Relaxed point defects in BaFeO3 (R3m)

Each is one defect in a periodic cell, named by the atoms that it adds and removes. Nearby atoms may have rearranged, and its site needn't be the most stable one. Unless it was free, the lattice is the bulk crystal's, which may come from another functional.

One O vacancy (Ba16Fe16O47, net moment 26 μB), relaxed in r2SCAN:
79
Lattice="-5.692 -3.2863 9.2731 0 6.5725 9.2731 -5.692 3.2863 -9.2731" pbc="T T T"
Ba -5.695 3.302 -5.732
O -7.298 2.362 -3.428
O -4.096 2.351 -3.424
O -5.85 5.245 -3.409
Fe -8.539 1.644 -2.109
Fe -2.851 1.639 -2.11
Fe -5.652 6.549 -2.034
Ba -5.695 3.286 -1.308
O -9.884 0.868 -1.185
O -7.186 0.863 -1.186
O -4.205 0.862 -1.178
O -1.503 0.853 -1.183
O -8.54 3.197 -1.185
O -2.846 3.183 -1.176
O -4.202 5.712 -1.159
O -7.107 5.846 -1.208
O -5.771 8.161 -1.208
Fe -5.715 0.013 0.077
Fe -0.033 -0.001 0.072
Fe -2.856 4.935 0.074
O -5.709 1.631 1.103
O -7.139 4.14 1.089
O -4.26 4.115 1.138
Ba -8.561 1.656 1.26
Ba -2.857 1.661 1.274
Ba -5.71 6.583 1.286
Fe -5.717 3.292 1.994
O -10.037 2.509 3.43
Ba -5.713 0.012 3.536
Ba -8.553 4.924 3.541
Ba -2.892 4.956 3.456
O -8.548 -0.181 3.56
O -2.855 -0.175 3.564
O -6.963 2.564 3.56
O -4.432 2.55 3.557
O -1.345 2.59 3.598
O -5.705 4.762 3.555
O -7.269 7.483 3.562
O -4.131 7.489 3.555
Fe -5.685 3.296 4.599
Ba -8.537 1.643 5.733
Ba -2.908 1.582 5.737
Ba -5.687 6.57 5.739
O -7.307 -0.919 5.847
O -4.093 -0.923 5.848
O -5.703 1.858 5.847
O -6.93 4.015 5.849
O -4.414 4.007 5.827
O -2.831 6.748 5.827
O -8.541 6.782 5.845
O -10.313 4.087 5.864
Fe -5.691 3.292 7.163
Ba -5.706 0.008 7.97
Ba -8.539 4.932 7.965
Ba -2.904 4.963 8.035
O -7.025 2.516 8.097
O -4.336 2.518 8.09
O -5.695 4.854 8.095
Fe -2.862 1.672 9.345
O -5.728 -1.662 10.354
O -7.146 0.84 10.368
O -4.271 0.862 10.354
O -8.54 3.275 10.411
O -2.862 3.281 10.399
O -10.001 5.755 10.362
O -7.113 5.772 10.376
O -4.3 5.769 10.38
O -1.426 5.767 10.399
Ba -5.713 3.287 10.547
Fe -5.684 -0.005 11.256
Fe -8.555 4.949 11.267
Fe -2.868 4.942 11.285
O -7.271 4.207 12.83
O -4.122 4.203 12.837
O -5.761 1.513 12.871
Fe -5.674 -0.01 13.812
Fe -8.542 4.918 13.872
Fe -2.841 4.926 13.875
Ba -5.67 3.371 15.01
